Relaxed structures: Hf on CdZnTe2(001)

The contact is strained to fit the semiconductor's face, in one or more orientations, and the learned potential PET-MAD chose the terminations. DFT then relaxed each cell, with the semiconductor's middle held.

A periodic cell with two interfaces (Cd9Hf38Te26Zn10), relaxed in r2SCAN:
83
Lattice="4.4678 4.4678 0 -8.9355 4.4678 0 4.0313 0.7095 39.4099" pbc="T T T"
Cd -2.234 2.234 0.862
Cd 2.234 2.234 0.862
Cd -2.234 6.702 0.862
Te 0 2.234 2.586
Te -4.468 6.702 2.586
Te 0 6.702 2.586
Zn -4.468 4.468 4.05
Zn 0 4.468 4.05
Zn 4.468 4.468 4.05
Te -6.702 4.468 5.514
Te -2.234 4.468 5.514
Te 2.234 4.468 5.514
Cd -2.348 2.241 7.18
Cd 2.256 2.238 7.311
Cd -2.219 6.721 7.29
Te -0.097 1.954 8.838
Te 0.01 6.855 9.029
Te -4.381 6.423 9.061
Zn -0.151 4.39 9.336
Zn -3.785 6.694 11.557
Te 1.586 1.529 11.938
Te -0.756 4.406 12.248
Te -4.719 3.744 12.818
Te 3.13 4.582 12.862
Hf 0.995 6.002 14.027
Hf -5.409 6.256 14.017
Hf -3.142 8.368 13.955
Hf 0.179 2.624 14.39
Hf -2.361 5.017 14.503
Hf 3.052 4.365 15.723
Hf -0.596 7.928 15.77
Hf 1.896 1.058 16.457
Hf -3.844 6.85 16.476
Hf -2.198 2.711 16.597
Hf 0.035 4.978 16.623
Hf 1.797 3.359 18.504
Hf -3.752 4.508 18.48
Hf 4.067 5.63 18.488
Hf -1.559 6.718 18.533
Hf -0.981 3.908 19.547
Hf -6.533 5.045 19.471
Hf 1.239 6.165 19.464
Hf -4.333 7.288 19.451
Hf 2.892 4.45 21.287
Hf 0.69 2.224 21.383
Hf -2.678 5.573 21.395
Hf -0.463 7.834 21.418
Hf -2.126 2.753 22.3
Hf 5.674 3.889 22.338
Hf 0.144 5.042 22.349
Hf 3.504 1.696 22.416
Hf 3.936 5.52 24.234
Hf 1.677 3.283 24.254
Hf -3.026 6.072 24.389
Hf 0.103 7.325 24.425
Hf -1.128 3.995 25.098
Hf 6.883 4.82 25.072
Hf 4.031 3.155 26.207
Hf 1.59 5.531 26.506
Hf 0.574 2.027 26.803
Hf -3.653 4.457 26.868
Hf -1.525 6.82 26.888
Te 2.902 0.943 27.997
Te -0.858 4.175 27.996
Te 3.56 4.698 28.578
Te 0.523 7.081 29.041
Zn -0.519 5.652 31.067
Zn 4.084 5.044 31.161
Te -2.79 5.212 32.059
Te 6.407 5.185 32.089
Te 1.755 5.159 32.239
Cd 1.797 2.943 33.895
Cd -2.67 7.411 33.895
Cd 1.797 7.411 33.895
Te -0.436 2.943 35.619
Te 4.031 2.943 35.619
Te -0.436 7.411 35.619
Zn -4.904 5.177 37.084
Zn -0.436 5.177 37.084
Zn 4.031 5.177 37.084
Te -2.67 5.177 38.548
Te 1.797 5.177 38.548
Te 6.265 5.177 38.548

A periodic cell with two interfaces (Cd20Hf56Te47Zn20), relaxed in r2SCAN:
143
Lattice="4.4678 8.9355 0 -8.9355 4.4678 0 1.8649 0.5065 40.0575" pbc="T T T"
Cd -2.234 2.234 0.862
Cd -6.702 6.702 0.862
Cd -2.234 6.702 0.862
Cd 2.234 6.702 0.862
Cd -2.234 11.169 0.862
Te 0 2.234 2.585
Te -4.468 6.702 2.585
Te 0 6.702 2.585
Te -4.468 11.169 2.585
Te 0 11.169 2.585
Zn -4.468 4.468 4.05
Zn 0 4.468 4.05
Zn -4.468 8.935 4.05
Zn 0 8.935 4.05
Zn 4.468 8.936 4.05
Te -6.702 4.468 5.514
Te -2.234 4.468 5.514
Te 2.234 4.468 5.514
Te -2.234 8.935 5.514
Te 2.234 8.935 5.514
Cd -2.268 2.237 7.205
Cd -6.674 6.691 7.226
Cd -2.283 11.172 7.246
Cd -2.258 6.717 7.282
Cd 2.237 6.662 7.255
Te -0.02 2.508 8.835
Te -4.487 6.933 9.012
Te -4.485 11.036 8.969
Te 0.013 6.865 9.114
Te 0.017 11.004 9.089
Zn 4.028 9.04 9.545
Zn -4.492 4.526 9.682
Zn 1.538 8.88 10.339
Zn -0.558 5.716 11.47
Te -7.052 4.357 11.568
Te 2.422 6.212 12.376
Te -2.12 8.629 12.384
Hf 3.604 8.828 12.446
Te 0.396 2.945 12.522
Te -3.7 5.143 12.557
Zn -1.497 11.233 12.751
Hf -6.183 6.195 13.818
Hf 0.019 7.205 13.799
Te 1.414 9.97 13.946
Hf -1.341 4.623 14.082
Hf -4.269 9.872 14.065
Hf -3.065 12.586 14.539
Hf 1.598 4.662 14.815
Hf -2.999 7.041 14.802
Hf -4.424 3.718 14.984
Hf -0.251 1.65 15.078
Hf 2.979 7.579 15.089
Hf -1.456 9.916 15.113
Hf -0.592 6.095 16.575
Hf -5.132 8.181 16.673
Hf -6.559 5.324 16.766
Hf 0.948 9.095 16.909
Hf -3.728 11.012 16.981
Hf -2.176 2.941 17.056
Hf 0.799 3.432 17.532
Hf -3.569 5.577 17.504
Hf -2.158 8.477 17.644
Hf 2.233 6.226 17.657
Hf 3.89 9.221 17.7
Hf -0.783 11.511 17.672
Hf -5.871 6.716 19.374
Hf -1.325 4.614 19.483
Hf -4.472 9.537 19.501
Hf 0.051 7.336 19.561
Hf 1.512 10.358 19.67
Hf -2.914 12.635 19.797
Hf 0.077 2.062 20.184
Hf -4.237 4.309 20.228
Hf -2.947 7.009 20.322
Hf 2.973 7.614 20.301
Hf -1.581 9.726 20.331
Hf 1.56 4.75 20.42
Hf -6.406 5.45 22.154
Hf -3.727 10.957 22.245
Hf -0.691 11.562 22.238
Hf -1.963 2.972 22.391
Hf 0.998 8.792 22.367
Hf 4.108 9.278 22.417
Hf -0.856 6.128 22.512
Hf -4.671 8.034 22.607
Hf 0.834 3.274 22.984
Hf 2.216 5.949 23.095
Hf -3.775 5.096 23.284
Hf -1.781 9.014 23.362
Te 3.898 7.678 24.743
Hf 0.724 10.899 24.655
Hf -2.092 12.349 24.685
Hf -5.9 6.653 25.011
Hf -1.174 4.449 25.104
Hf 0.358 7.55 25.107
Hf -0.639 1.573 25.242
Hf -4.458 9.493 25.284
Hf -2.723 7.048 25.421
Te 1.613 4.748 25.785
Te -3.969 4.516 26.194
Te -1.725 9.758 26.209
Te -7.415 5.123 26.919
Te 1.732 9.441 26.958
Cd -0.503 3.035 27.934
Cd -0.629 6.736 27.914
Cd -4.802 7.757 27.874
Cd 4.063 6.283 28.109
Cd -0.207 11.373 28.604
Te 1.871 2.894 29.774
Te 1.765 7.089 29.779
Te -2.687 7.209 29.846
Te -2.66 11.656 29.889
Te -2.401 2.793 30.103
Zn -7.065 5.102 31.237
Zn 1.906 9.298 31.328
Zn 1.853 4.987 31.373
Zn -2.571 9.437 31.375
Zn -2.636 5.076 31.451
Te -4.895 4.988 32.816
Te -4.826 9.441 32.825
Te -0.33 9.429 32.809
Te 4.138 9.427 32.784
Te -0.37 4.991 32.857
Cd -0.369 2.74 34.543
Cd -4.837 7.208 34.543
Cd -0.369 7.208 34.543
Cd 4.099 7.208 34.543
Cd -0.369 11.676 34.543
Te -2.603 2.74 36.267
Te 1.865 2.74 36.267
Te -2.603 7.208 36.267
Te 1.865 7.208 36.267
Te -2.603 11.676 36.267
Zn -7.071 4.974 37.731
Zn -2.603 4.974 37.731
Zn 1.865 4.974 37.731
Zn -2.603 9.442 37.731
Zn 1.865 9.442 37.731
Te -4.837 4.974 39.196
Te -0.369 4.974 39.196
Te -4.837 9.442 39.196
Te -0.369 9.442 39.196
Te 4.099 9.442 39.196

A periodic cell with two interfaces (Cd20Hf54Te47Zn20), relaxed in r2SCAN:
141
Lattice="4.4678 4.4678 0 -13.4033 8.9355 0 -5.3778 1.7955 40.1232" pbc="T T T"
Cd -2.234 2.234 0.862
Cd -6.702 6.702 0.862
Cd -2.234 6.702 0.862
Cd -11.169 11.169 0.862
Cd -6.702 11.169 0.862
Te 0 2.234 2.586
Te -8.935 6.702 2.586
Te -4.468 6.702 2.586
Te 0 6.702 2.586
Te -8.935 11.169 2.586
Zn -4.468 4.468 4.05
Zn 0 4.468 4.05
Zn -13.403 8.936 4.05
Zn -8.935 8.935 4.05
Zn -4.468 8.935 4.05
Te -6.702 4.468 5.514
Te -2.234 4.468 5.514
Te 2.234 4.468 5.514
Te -11.169 8.935 5.514
Te -6.702 8.935 5.514
Cd -6.412 6.697 7.18
Cd -2.17 6.68 7.245
Cd -6.682 11.172 7.187
Cd -2.365 2.256 7.299
Cd -11.444 11.22 7.306
Te -8.795 6.519 8.83
Te -8.934 11.464 8.872
Te -0.195 1.774 9.011
Te -4.35 6.92 9.023
Te -0.05 6.528 9.096
Zn -9.029 8.985 9.114
Zn -4.768 4.504 9.539
Zn -8.771 6.954 11.544
Te -10.747 9.022 11.536
Te -6.412 9.143 11.527
Zn -8.352 11.265 11.522
Te -6.562 4.748 11.738
Zn -13.821 10.578 11.659
Te 1.221 3.975 11.913
Te -2.946 3.39 13.456
Hf -6.691 7.154 13.598
Hf -12.715 8.742 13.64
Hf -10.421 11.088 13.561
Hf -4.39 9.529 13.652
Hf -9.632 7.961 14.196
Hf -7.402 10.194 14.165
Hf -0.038 2.831 14.273
Hf 2.298 5.098 14.289
Hf -5.642 4.385 14.369
Te -3.809 6.754 14.484
Hf -1.946 4.737 15.998
Hf -11.59 9.94 16.145
Hf -4.04 2.438 16.169
Hf -7.851 6.257 16.249
Hf -9.348 12.158 16.181
Hf -5.699 8.527 16.267
Hf -12.348 12.9 16.932
Hf -10.839 6.981 17.023
Hf -2.569 7.787 17.006
Hf -8.629 9.217 17.037
Hf -14.52 10.684 17.022
Hf -4.882 5.513 17.074
Hf -3.005 3.621 18.845
Hf -0.788 5.824 18.805
Hf -6.728 7.347 18.92
Hf -12.679 8.807 18.914
Hf -4.486 9.575 18.902
Hf -10.467 11.045 18.909
Hf -13.447 11.788 19.743
Hf -11.234 14.048 19.686
Hf -5.988 4.367 19.767
Hf -3.729 6.599 19.76
Hf -9.723 8.096 19.803
Hf -7.475 10.312 19.777
Hf -4.122 2.466 21.585
Hf -1.914 4.736 21.634
Hf -7.837 6.283 21.637
Hf -5.551 8.46 21.631
Hf -9.363 12.185 21.555
Hf -11.579 9.924 21.667
Hf -4.84 5.5 22.445
Hf -2.633 7.692 22.443
Hf -14.58 10.667 22.45
Hf -12.331 12.886 22.406
Hf -10.839 6.937 22.57
Hf -8.558 9.235 22.56
Hf -8.893 5.137 24.274
Hf -6.626 7.436 24.286
Hf -12.764 8.785 24.28
Hf -10.421 11.132 24.279
Hf -0.84 5.788 24.407
Hf -2.986 3.632 24.475
Te -5.891 4.35 24.968
Hf -15.821 9.532 24.968
Hf -13.402 11.792 25.045
Hf -9.66 8.096 25.203
Te -7.448 10.334 25.221
Te -2.748 5.816 26.602
Te -11.476 9.826 26.701
Cd -4.82 7.903 26.792
Te -8.057 6.589 26.876
Te -15.424 11.249 27.103
Cd -9.634 12.559 27.058
Cd -12.841 13.272 27.597
Cd -3.112 4.343 29.049
Cd -7.737 8.337 29.396
Te -14.419 8.384 29.842
Te -5.101 8.464 29.808
Te -5.662 4.045 29.876
Te -10.311 8.454 30.01
Te -14.022 13.108 30.177
Zn -14.221 10.636 31.304
Zn -5.344 6.206 31.365
Zn -9.896 10.689 31.396
Zn -9.854 6.292 31.46
Zn -0.824 6.49 31.536
Te -7.591 6.272 32.87
Te -3.138 6.268 32.893
Te -12.09 10.722 32.915
Te -7.647 10.691 32.879
Te -16.427 10.762 32.891
Cd -7.612 4.029 34.609
Cd -3.144 4.029 34.609
Cd -12.079 8.497 34.609
Cd -7.612 8.497 34.609
Cd -12.079 12.965 34.609
Te -5.378 4.029 36.332
Te -14.313 8.497 36.332
Te -9.846 8.497 36.332
Te -5.378 8.497 36.332
Te -14.313 12.965 36.332
Zn -9.846 6.263 37.797
Zn -5.378 6.263 37.797
Zn -0.91 6.263 37.797
Zn -14.313 10.731 37.797
Zn -9.846 10.731 37.797
Te -7.612 6.263 39.261
Te -3.144 6.263 39.261
Te -16.547 10.731 39.261
Te -12.079 10.731 39.261
Te -7.612 10.731 39.261

A periodic cell with two interfaces (Cd20Hf86Te46Zn19), relaxed in r2SCAN:
171
Lattice="4.4678 4.4678 0 -13.4033 8.9355 0 -4.1563 2.6512 45.3675" pbc="T T T"
Cd -2.234 2.234 0.862
Cd -6.702 6.702 0.862
Cd -2.234 6.702 0.862
Cd -11.169 11.169 0.862
Cd -6.702 11.169 0.862
Te 0 2.234 2.586
Te -8.935 6.702 2.586
Te -4.468 6.702 2.586
Te 0 6.702 2.586
Te -8.935 11.169 2.586
Zn -4.468 4.468 4.05
Zn 0 4.468 4.05
Zn -13.403 8.936 4.05
Zn -8.936 8.935 4.05
Zn -4.468 8.935 4.05
Te -6.702 4.468 5.514
Te -2.234 4.468 5.514
Te 2.234 4.468 5.514
Te -11.169 8.936 5.514
Te -6.702 8.935 5.514
Cd -6.617 6.702 7.234
Cd -10.866 11.182 7.185
Cd -2.405 2.268 7.253
Cd -2.265 6.714 7.325
Cd -6.633 11.178 7.263
Te 0.095 2.28 8.692
Te -4.508 6.272 8.975
Te -0.018 6.396 9.016
Te -8.782 10.862 9.024
Te -8.836 6.689 9.143
Zn -8.855 13.302 9.649
Zn -4.474 8.666 9.732
Hf 0.273 2.577 11.553
Te 2.577 4.394 11.578
Zn 0.156 6.729 11.617
Te -2.017 4.245 11.799
Te -11.277 9.35 11.755
Zn -8.726 7.106 11.859
Te -2.59 8.061 11.876
Te -6.398 8.949 11.874
Hf 1.468 5.497 14.031
Hf -1.473 6.235 14.027
Hf -13.383 9.269 13.976
Hf -8.042 10.713 13.951
Hf -11.091 11.475 13.976
Hf -3.766 3.985 14.082
Hf -4.466 7.099 14.072
Hf -6.57 4.955 14.225
Hf -10.268 8.413 14.233
Hf -5.044 10.083 14.189
Hf -0.643 3.267 14.315
Hf -7.404 7.745 14.287
Hf -3.133 5.677 16.537
Hf -10.576 13.171 16.517
Hf -2.386 2.71 16.616
Hf -0.908 7.895 16.609
Hf -6.798 9.509 16.614
Hf -9.747 10.212 16.582
Hf -12.727 10.899 16.634
Hf -7.592 12.413 16.568
Hf -0.131 5.012 16.66
Hf -6.024 6.48 16.719
Hf -3.824 8.694 16.652
Hf -9.027 7.196 16.762
Hf -3.645 4.032 19.231
Hf -1.422 6.261 19.243
Hf -13.324 9.237 19.21
Hf -8.085 10.742 19.247
Hf -11.065 11.494 19.206
Hf -0.658 3.287 19.269
Hf -6.608 4.799 19.321
Hf 1.573 5.527 19.251
Hf -4.353 7.021 19.313
Hf -7.326 7.781 19.302
Hf -10.344 8.524 19.262
Hf -5.109 9.986 19.292
Hf -2.344 2.761 21.831
Hf -5.324 3.505 21.83
Hf -0.111 4.997 21.841
Hf -3.092 5.73 21.829
Hf -12.017 7.973 21.829
Hf -9.779 10.21 21.824
Hf -12.765 10.951 21.784
Hf -10.535 13.19 21.778
Hf -6.057 6.489 21.917
Hf -9.032 7.238 21.854
Hf -3.819 8.719 21.907
Hf -6.8 9.469 21.852
Hf -0.655 3.293 24.41
Hf -3.626 4.034 24.414
Hf 1.584 5.524 24.411
Hf -1.399 6.275 24.419
Hf -7.323 7.766 24.442
Hf -10.316 8.509 24.428
Hf -13.296 9.234 24.363
Hf -5.098 9.998 24.419
Hf -8.075 10.732 24.441
Hf -11.057 11.483 24.354
Hf -6.593 4.804 24.527
Hf -4.374 7.016 24.514
Hf -12.733 10.934 26.918
Hf -10.518 13.17 26.933
Hf -0.094 4.953 27.038
Hf -3.078 5.713 27.038
Hf -8.983 7.234 27.014
Hf -9.718 10.177 27.049
Hf -2.324 2.712 27.071
Hf -5.309 3.47 27.055
Hf -11.949 7.92 27.071
Hf -6.788 9.441 27.059
Hf -3.759 8.643 27.167
Hf -6.009 6.44 27.264
Hf -13.313 9.278 29.417
Hf -5.065 10.024 29.445
Hf -11.117 11.468 29.404
Hf -3.612 4.051 29.535
Hf -1.368 6.213 29.555
Hf -10.295 8.525 29.57
Hf -14.045 12.156 29.582
Hf -11.85 14.394 29.59
Hf -7.393 7.791 29.659
Hf -8.105 10.743 29.653
Hf -6.579 4.821 29.866
Hf -4.356 7.046 29.889
Te -12.6 10.774 31.731
Te -9.655 12.264 31.724
Te -2.566 2.657 31.948
Te -6.219 11.223 31.954
Cd -0.291 4.832 32.141
Te -2.291 7.278 32.119
Cd -8.821 9.212 32.205
Cd -4.452 4.91 32.343
Te -6.437 7.1 32.318
Hf -4.099 9.405 32.309
Cd -10.744 13.82 34.172
Cd -6.31 9.255 34.572
Te -3.963 4.879 35.127
Te -13.325 13.745 35.053
Te -8.928 9.396 35.17
Te -12.74 9.353 35.259
Te -3.68 9.364 35.258
Zn 0.242 7.145 36.517
Zn -4.115 6.999 36.634
Zn -8.615 7.157 36.686
Zn -13.169 11.52 36.686
Zn -8.675 11.708 36.731
Te -6.362 7.146 38.112
Te -1.902 7.107 38.128
Te -15.41 11.57 38.1
Te -10.906 11.606 38.148
Te -6.386 11.559 38.13
Cd -6.39 4.885 39.853
Cd -1.922 4.885 39.853
Cd -10.858 9.353 39.853
Cd -6.39 9.353 39.853
Cd -10.858 13.821 39.853
Te -4.156 4.885 41.577
Te -13.092 9.353 41.577
Te -8.624 9.353 41.577
Te -4.156 9.353 41.577
Te -13.092 13.821 41.577
Zn -8.624 7.119 43.041
Zn -4.156 7.119 43.041
Zn 0.311 7.119 43.041
Zn -13.092 11.587 43.041
Zn -8.624 11.587 43.041
Te -6.39 7.119 44.506
Te -1.922 7.119 44.506
Te -15.326 11.587 44.506
Te -10.858 11.587 44.506
Te -6.39 11.587 44.506
